Relaxed structures from a DFT study of an N vacancy near the interface of SiO2 on the polar faces of GaN

They can include metastable forms and reference structures, such as a clean host or a free molecule. Learned potentials proposed many of the starting structures, and made any amorphous part.

A reaction's end (Ga79H7N74O73Si33, charge +2), relaxed in HSE06:
266
Lattice="11.4786 0 0 -0.4415 11.4701 0 0.483 -0.349 25.1699" pbc="T T T"
N 2.297 8.857 0.432
N 8.456 7.213 0.496
N 4.587 11.111 0.586
N 9.386 4.186 0.694
N 3.21 5.748 0.7
N 0.11 6.486 0.704
N 5.407 8.023 0.671
N 1.876 0.462 0.839
N 0.997 3.47 0.829
N 6.24 4.884 0.787
N 10.704 9.566 0.82
N 7.724 10.348 0.846
N 10.312 1.186 0.888
N 7.19 1.929 0.922
N 4.103 2.724 0.985
Ga 8.027 5.444 1.198
Ga 1.865 7.078 1.24
Ga 10.251 7.742 1.234
Ga 4.061 9.352 1.194
Ga 6.751 0.095 1.343
Ga 3.704 0.868 1.303
Ga 11.123 4.749 1.342
Ga 4.973 6.23 1.321
Ga 7.196 8.549 1.303
Ga 1.02 10.092 1.298
Ga 8.991 2.432 1.399
Ga 2.741 4.011 1.391
Ga 0.557 1.705 1.478
Ga 5.869 3.177 1.513
Ga 9.454 10.892 1.479
N 8.077 5.508 3.237
N 1.888 7.053 3.238
N 10.242 7.78 3.237
N 4.082 9.319 3.211
N 6.743 0.096 3.313
N 3.66 0.868 3.297
N 2.732 3.999 3.331
N 11.134 4.733 3.309
N 4.96 6.279 3.295
N 7.18 8.53 3.27
N 1.011 10.068 3.269
N 0.582 1.682 3.405
N 8.971 2.443 3.359
N 9.41 10.849 3.409
N 5.853 3.185 3.517
Ga 6.322 5.058 3.747
Ga 7.26 1.825 3.931
Ga 3.964 2.649 3.913
Ga 9.379 4.237 3.941
Ga 3.187 5.778 3.924
Ga 0.111 6.531 3.887
Ga 8.508 7.28 3.921
Ga 5.405 8.073 3.905
Ga 2.337 8.821 3.916
Ga 10.736 9.545 3.934
Ga 4.534 11.078 3.939
Ga 1.894 0.366 3.951
Ga 10.299 1.165 4.012
Ga 0.973 3.479 3.98
Ga 7.636 10.306 3.957
Ga 5.879 3.378 5.767
N 1.902 0.393 5.907
N 7.172 1.944 5.882
N 4.068 2.72 5.88
N 0.992 3.466 5.913
N 9.351 4.245 5.899
N 3.226 5.759 5.878
N 0.115 6.522 5.865
N 8.474 7.265 5.892
N 5.426 8.028 5.887
N 2.346 8.831 5.882
N 10.738 9.56 5.89
N 7.618 10.336 5.917
N 4.545 11.096 5.905
N 10.276 1.171 5.959
Ga 3.664 0.908 6.545
Ga 8.93 2.45 6.537
Ga 11.156 4.734 6.53
Ga 1.883 7.053 6.501
Ga 10.273 7.802 6.537
Ga 9.406 10.824 6.542
Ga 6.737 0.156 6.564
Ga 0.591 1.673 6.562
Ga 2.741 3.993 6.553
Ga 8.144 5.527 6.634
Ga 4.888 6.338 6.618
Ga 7.179 8.564 6.579
Ga 4.096 9.328 6.57
Ga 1.011 10.092 6.571
H 5.987 3.377 7.737
N 1.927 7.042 8.422
N 6.761 0.15 8.514
N 3.645 0.913 8.49
N 0.605 1.67 8.512
N 8.911 2.452 8.457
N 2.713 4.009 8.486
N 11.128 4.714 8.464
N 4.993 6.264 8.534
N 10.255 7.797 8.481
N 7.191 8.559 8.531
N 4.125 9.32 8.533
N 1.013 10.093 8.541
N 9.431 10.81 8.486
N 8.008 5.505 8.551
N 5.852 3.246 8.729
Ga 10.272 1.169 9.016
Ga 0.152 6.521 9.004
Ga 4.005 2.719 9.101
Ga 9.371 4.208 9.146
Ga 2.329 8.799 9.144
Ga 4.542 11.14 9.133
Ga 1.904 0.396 9.232
Ga 7.202 1.913 9.196
Ga 0.962 3.456 9.196
Ga 3.194 5.766 9.194
Ga 8.511 7.301 9.213
Ga 5.457 8.049 9.223
Ga 10.746 9.546 9.214
Ga 7.674 10.346 9.17
Ga 6.267 5.041 9.357
N 10.228 1.189 10.885
N 0.219 6.523 10.861
N 3.98 2.764 10.971
N 7.128 1.955 11.117
N 9.348 4.212 11.068
N 3.227 5.769 11.103
N 2.372 8.804 11.081
N 7.738 10.372 11.108
N 4.531 11.158 11.105
N 0.889 3.431 11.205
N 8.505 7.271 11.172
N 5.476 8.059 11.222
N 10.787 9.488 11.244
N 1.93 0.411 11.274
N 6.215 4.974 11.311
Ga 4.119 9.351 11.492
Ga 11.101 4.85 11.615
Ga 6.798 0.155 11.722
Ga 0.427 1.568 11.717
Ga 8.929 2.419 11.688
Ga 10.349 7.595 11.685
Ga 9.537 10.913 11.683
Ga 3.746 1.051 11.764
Ga 5.714 3.118 11.77
Ga 2.704 4.003 11.808
Ga 8.028 5.46 11.812
Ga 1.889 7.008 11.784
Ga 7.268 8.627 11.893
Ga 1.094 10.039 11.925
Ga 4.899 6.285 11.999
O 10.618 6.061 13.048
O 10.974 0.351 13.166
O 4.882 2.05 13.216
H 2.71 3.949 13.335
H 1.668 6.942 13.295
O 8.958 1.996 13.437
O 6.194 11.281 13.446
O 8.206 5.294 13.584
O 7.412 8.939 13.675
O 1.512 9.785 13.653
O 4.783 6.403 13.804
Si 9.841 0.933 14.258
Si 9.625 5.579 14.268
Si 7.083 10.352 14.41
O 8.516 11.116 14.709
Si 4.966 2.425 14.832
O 6.066 3.633 14.881
O 10.187 4.246 14.949
O 3.129 8.064 14.934
Si 2.392 9.5 14.963
O 3.575 10.62 14.975
Si 3.917 6.673 15.148
O 3.516 2.91 15.336
O 2.82 5.471 15.323
O 9.638 6.821 15.296
O 10.599 1.676 15.466
O 5.442 1.191 15.738
O 0.998 3.483 15.7
O 6.127 10.245 15.721
Si 10.91 3.199 15.946
Si 2.501 4.014 15.949
O 7.379 5.839 16.036
Si 4.757 11.075 15.993
Si 6.784 4.315 16.175
O 1.522 9.601 16.3
O 4.781 6.781 16.549
Si 8.526 6.938 16.456
O 7.911 3.299 16.71
O 8.198 8.514 16.671
O 10.497 9.87 16.861
O 5.626 4.443 17.302
O 10.353 3.347 17.471
O 2.639 4.11 17.529
Si 0.489 9.599 17.514
Si 9.025 9.643 17.504
O 4.255 10.816 17.503
O 8.111 10.963 17.695
Si 5.274 5.93 17.865
O 9.12 6.458 17.878
Si 8.826 3.198 18.053
O 0.54 8.17 18.296
O 0.895 10.797 18.542
O 6.607 6.42 18.692
O 8.583 1.813 18.826
Si 2.755 4.865 18.931
O 4.071 5.815 18.93
Si 4.894 -0.176 19.036
Si 8.02 0.314 19.001
O 9.393 9.198 19.023
O 8.363 4.352 19.102
Si 8.137 5.957 19.067
O 6.433 0.273 19.169
O 1.466 5.801 19.209
O 4.005 1.154 19.311
Si 0.997 7.3 19.585
O 2.911 3.657 19.973
O 4.041 10.042 20.009
Si 1.197 -0.136 20.067
O 2.267 8.045 20.249
O 1.647 1.402 20.29
Si 3.124 2.1 20.295
O 8.165 11.084 20.349
Si 9.442 10.106 20.368
O 8.6 6.612 20.462
O 10.708 11.094 20.519
O 11.236 7.14 20.643
Si 2.875 9.377 20.927
O 1.698 10.473 21.054
Si 9.773 7.366 21.278
O 9.473 8.946 21.482
O 3.937 2.202 21.694
O 5.364 0.066 22.325
O 3.247 8.942 22.465
Si 4.82 1.484 22.808
O 9.665 6.756 22.814
O 5.739 8.957 23.384
O 4.933 4.494 23.509
O 11.062 4.582 23.536
O 1.127 7.643 23.514
O 6.019 2.244 23.615
O 9.766 2.221 23.63
O 2.328 5.039 23.554
O 1.122 1.191 23.733
O 8.362 4.421 23.676
O 6.974 6.553 23.654
Ga 5.605 10.693 23.74
O 4.274 6.922 23.796
O 8.298 8.632 23.834
Si 2.287 8.703 23.758
O 9.908 10.639 23.833
O 7.784 -0.241 23.851
Ga 6.603 4.001 23.941
Ga 0.761 5.896 23.893
Si 8.529 7.051 23.915
O 1.627 10.192 23.878
O 3.706 1.012 23.967
Si 9.798 3.761 24.034
Ga 10.856 0.881 24.066
Si 3.773 5.396 24.065
Si 5.74 7.56 24.06
Si 2.306 0.27 24.244
Si 8.444 10.161 24.243
H 1.477 3.06 24.977
H 11.132 9.34 24.975
H 7.624 1.559 25.065
H 4.701 2.397 25.139
